Relaxed structures: P21 Te2O5(001) on P-3m1 Mg3Sb2(01-11)

3 cells of Te2O5(001) on 2 of Mg3Sb2(01-11), with [010] along [2-1-10]; the film is strained by +2.0% and −2.6% in the plane and −0.4% along its normal. The learned potential PET-MAD placed the film on the substrate, for up to three pairs of terminations. DFT then relaxed up to 6 Å on each side of the interface, with the rest of the substrate held and the rest of the film rigid, and the same atoms of each slab alone.

The interface (42 Mg, 90 O, 28 Sb and 36 Te atoms), relaxed in r2SCAN+rVV10:
196
Lattice="4.5591 0 0 0 16.4286 0 0 0 60.48" pbc="T T F"
Sb 2.275 5.274 6.715
Sb 4.555 13.488 6.715
Mg 4.553 5.576 8.193
Mg 2.273 13.791 8.193
Mg 2.273 7.616 8.31
Mg 4.552 15.83 8.31
Mg 2.277 3.302 8.766
Mg 4.557 11.516 8.766
Sb 2.272 0.431 9.6
Sb 4.552 8.645 9.6
Sb 4.556 3.896 10.508
Sb 2.277 12.111 10.508
Mg 0.002 6.615 11.617
Mg 2.282 14.829 11.617
Mg 0.013 1.242 11.815
Mg 2.293 9.456 11.815
Mg 2.278 4.254 12.061
Mg 4.558 12.469 12.061
Sb 2.28 6.788 13.347
Sb 0 15.002 13.347
Sb 2.28 2.078 13.767
Sb 0 10.292 13.767
Mg 2.28 4.641 15.172
Mg 0 12.855 15.172
Mg 0 7.591 15.288
Mg 2.28 15.805 15.288
Mg 0 2.327 15.404
Mg 2.28 10.541 15.404
Sb 0 4.89 16.809
Sb 2.28 13.104 16.809
Sb 0 0.18 17.229
Sb 2.28 8.394 17.229
Mg 0 2.743 18.634
Mg 2.28 10.957 18.634
Mg 2.28 5.693 18.751
Mg 0 13.908 18.751
Mg 2.28 0.429 18.867
Mg 0 8.643 18.867
Sb 2.28 2.992 20.272
Sb 0 11.206 20.272
Sb 0 6.496 20.692
Sb 2.28 14.711 20.692
Mg 2.28 0.845 22.097
Mg 0 9.06 22.097
Mg 0 3.796 22.213
Mg 2.28 12.01 22.213
Mg 2.28 6.746 22.329
Mg 0 14.96 22.329
Sb 0 1.094 23.734
Sb 2.28 9.309 23.734
Sb 2.28 4.599 24.154
Sb 0 12.813 24.154
Mg 0.043 10.076 25.467
Mg 0.352 15.347 25.47
Mg 2.516 1.806 25.741
Mg 2.254 7.089 25.652
Mg 4.544 4.748 25.868
Mg 2.263 12.773 25.874
Sb 2.639 15.41 26.985
Sb 0.404 2.506 27.441
Sb 4.506 7.169 27.487
Sb 0.942 11.193 27.895
Mg 2.296 8.81 28.549
Mg 3.301 12.782 28.869
Mg 4.027 0.513 29.103
Mg 3.712 5.016 29.553
Sb 1.483 14.916 29.591
Sb 1.431 3.362 29.94
O 2.677 8.762 30.497
O 3.009 12.038 30.635
O 3.785 1.136 30.952
O 3.243 6.105 31.091
Mg 3.632 10.302 31.285
Te 2.081 0.527 31.589
Te 1.943 7.309 31.574
Te 1.37 12.44 31.652
Mg 4.428 2.467 32.417
O 3.126 15.901 32.94
O 2.611 2.359 33.11
O 3.051 10.542 33.051
O 2.532 13.179 33.071
O 2.804 7.854 33.159
O 0.51 1.08 33.899
O 0.583 3.67 33.916
O 0.758 6.544 33.894
O 0.627 9.251 33.967
O 0.467 12.063 33.978
O 0.67 14.755 33.959
Te 3.841 5.183 34.552
Te 3.933 10.569 34.641
Te 3.973 16.027 34.616
Te 1.759 2.417 34.82
Te 1.697 13.326 34.804
Te 1.699 7.899 34.865
O 2.945 14.626 35.437
O 2.817 0.912 35.456
O 2.872 9.25 35.535
O 2.831 11.926 35.507
O 2.871 3.714 35.582
O 2.907 6.622 35.604
O 0.327 5.213 36.17
O 0.377 16.121 36.25
O 0.389 10.667 36.251
O 0.798 2.355 36.431
O 0.779 7.927 36.489
O 0.843 13.369 36.468
Te 4.513 0.963 37.637
Te 4.513 6.439 37.637
Te 4.513 11.916 37.637
O 1.599 0.622 38.442
O 1.599 6.098 38.442
O 1.599 11.575 38.442
O 3.882 4.628 38.582
O 3.882 10.104 38.582
O 3.882 15.581 38.582
Te 2.24 4.289 39.388
Te 2.24 9.765 39.388
Te 2.24 15.241 39.388
O 3.134 2.885 40.582
O 3.134 8.361 40.582
O 3.134 13.837 40.582
O 2.646 0.162 40.722
O 2.646 5.638 40.722
O 2.646 11.114 40.722
O 0.63 4.3 41.544
O 0.63 9.777 41.544
O 0.63 15.253 41.544
O 0.621 1.576 41.575
O 0.621 7.053 41.575
O 0.621 12.529 41.575
Te 3.995 2.922 42.238
Te 3.995 8.398 42.238
Te 3.995 13.874 42.238
Te 1.717 0.214 42.382
Te 1.717 5.69 42.382
Te 1.717 11.166 42.382
O 2.897 1.562 43.044
O 2.897 7.038 43.044
O 2.897 12.515 43.044
O 2.904 4.305 43.084
O 2.904 9.781 43.084
O 2.904 15.258 43.084
O 0.363 2.981 43.899
O 0.363 8.457 43.899
O 0.363 13.934 43.899
O 0.856 0.252 44.04
O 0.856 5.728 44.04
O 0.856 11.204 44.04
Te 4.513 4.33 45.23
Te 4.513 9.806 45.23
Te 4.513 15.282 45.23
O 1.599 3.989 46.036
O 1.599 9.465 46.036
O 1.599 14.942 46.036
O 3.882 2.519 46.175
O 3.882 7.995 46.175
O 3.882 13.471 46.175
Te 2.24 2.18 46.982
Te 2.24 7.656 46.982
Te 2.24 13.132 46.982
O 3.134 0.775 48.175
O 3.134 6.252 48.175
O 3.134 11.728 48.175
O 2.668 3.478 48.354
O 2.668 8.954 48.354
O 2.668 14.43 48.354
O 0.598 2.18 49.167
O 0.605 4.92 49.181
O 0.598 7.656 49.167
O 0.605 10.396 49.181
O 0.598 13.133 49.167
O 0.605 15.872 49.181
Te 3.965 0.793 49.871
Te 3.965 6.269 49.871
Te 3.965 11.745 49.871
Te 1.699 3.556 50.007
Te 1.699 9.033 50.007
Te 1.699 14.509 50.007
O 2.864 2.165 50.734
O 2.881 4.892 50.697
O 2.864 7.641 50.734
O 2.881 10.368 50.697
O 2.864 13.117 50.734
O 2.881 15.845 50.697
O 0.365 0.801 51.545
O 0.365 6.277 51.545
O 0.365 11.753 51.545
O 0.808 3.598 51.686
O 0.808 9.074 51.686
O 0.808 14.55 51.686
Te 0.183 2.185 52.915
Te 0.183 7.661 52.915
Te 0.183 13.137 52.915
O 1.693 1.776 53.795
O 1.693 7.252 53.795
O 1.693 12.728 53.795

The strained slab of P21 Te2O5(001) alone (90 O and 36 Te atoms), relaxed in r2SCAN+rVV10:
126
Lattice="4.5591 0 0 0 16.4286 0 0 0 36" pbc="T T F"
O 3.727 1.904 6.618
O 3.727 7.381 6.618
O 3.726 12.856 6.617
Te 2.18 1.461 7.39
Te 2.181 6.937 7.39
Te 2.18 12.413 7.391
O 2.723 0.058 8.648
O 2.723 5.535 8.647
O 2.723 11.011 8.648
O 2.254 2.839 8.757
O 2.255 8.316 8.757
O 2.255 13.792 8.757
O 0.228 1.456 9.596
O 0.214 4.2 9.632
O 0.228 6.931 9.595
O 0.214 9.676 9.633
O 0.228 12.408 9.595
O 0.214 15.153 9.632
Te 3.619 0.077 10.313
Te 3.619 5.553 10.313
Te 3.62 11.029 10.313
Te 1.32 2.84 10.43
Te 1.321 8.315 10.43
Te 1.32 13.792 10.43
O 2.524 1.464 11.131
O 2.495 4.209 11.113
O 2.524 6.94 11.132
O 2.496 9.684 11.112
O 2.524 12.416 11.13
O 2.495 15.161 11.112
O 0.01 0.151 11.966
O 0.01 5.627 11.966
O 0.01 11.103 11.967
O 0.483 2.846 12.111
O 0.483 8.322 12.111
O 0.483 13.798 12.111
Te 4.182 1.449 13.334
Te 4.182 6.925 13.334
Te 4.182 12.401 13.334
O 1.267 1.108 14.139
O 1.267 6.584 14.139
O 1.267 12.06 14.139
O 3.551 5.114 14.279
O 3.551 10.59 14.279
O 3.551 16.067 14.279
Te 1.909 4.775 15.085
Te 1.909 10.251 15.085
Te 1.909 15.727 15.085
O 2.803 3.37 16.279
O 2.803 8.847 16.279
O 2.803 14.323 16.279
O 2.315 0.648 16.419
O 2.315 6.124 16.419
O 2.315 11.6 16.419
O 0.299 4.786 17.241
O 0.299 10.262 17.241
O 0.299 15.739 17.241
O 0.29 2.062 17.272
O 0.29 7.538 17.272
O 0.29 13.015 17.272
Te 3.664 3.408 17.935
Te 3.664 8.884 17.935
Te 3.664 14.36 17.935
Te 1.385 0.7 18.079
Te 1.385 6.176 18.079
Te 1.385 11.652 18.079
O 2.566 2.048 18.741
O 2.566 7.524 18.741
O 2.566 13 18.741
O 2.572 4.791 18.781
O 2.572 10.267 18.781
O 2.572 15.743 18.781
O 0.032 3.467 19.596
O 0.032 8.943 19.596
O 0.032 14.419 19.596
O 0.525 0.738 19.737
O 0.525 6.214 19.737
O 0.525 11.69 19.737
Te 4.182 4.816 20.928
Te 4.182 10.292 20.928
Te 4.182 15.768 20.928
O 1.267 4.475 21.733
O 1.267 9.951 21.733
O 1.267 15.427 21.733
O 3.551 3.005 21.872
O 3.551 8.481 21.872
O 3.551 13.957 21.872
Te 1.909 2.666 22.679
Te 1.909 8.142 22.679
Te 1.909 13.618 22.679
O 2.803 1.261 23.872
O 2.803 6.737 23.872
O 2.803 12.214 23.872
O 2.337 3.963 24.051
O 2.337 9.44 24.051
O 2.337 14.916 24.051
O 0.266 2.666 24.864
O 0.274 5.406 24.878
O 0.266 8.142 24.864
O 0.274 10.882 24.878
O 0.266 13.618 24.864
O 0.274 16.358 24.878
Te 3.633 1.279 25.569
Te 3.633 6.755 25.569
Te 3.633 12.231 25.569
Te 1.368 4.042 25.704
Te 1.368 9.518 25.704
Te 1.368 14.995 25.704
O 2.533 2.651 26.431
O 2.55 5.378 26.394
O 2.533 8.127 26.431
O 2.55 10.854 26.394
O 2.533 13.603 26.431
O 2.55 16.33 26.394
O 0.034 1.287 27.242
O 0.034 6.763 27.242
O 0.034 12.239 27.242
O 0.477 4.084 27.383
O 0.477 9.56 27.383
O 0.477 15.036 27.383
Te 4.411 2.671 28.612
Te 4.411 8.147 28.612
Te 4.411 13.623 28.612
O 1.361 2.261 29.492
O 1.361 7.737 29.492
O 1.361 13.214 29.492
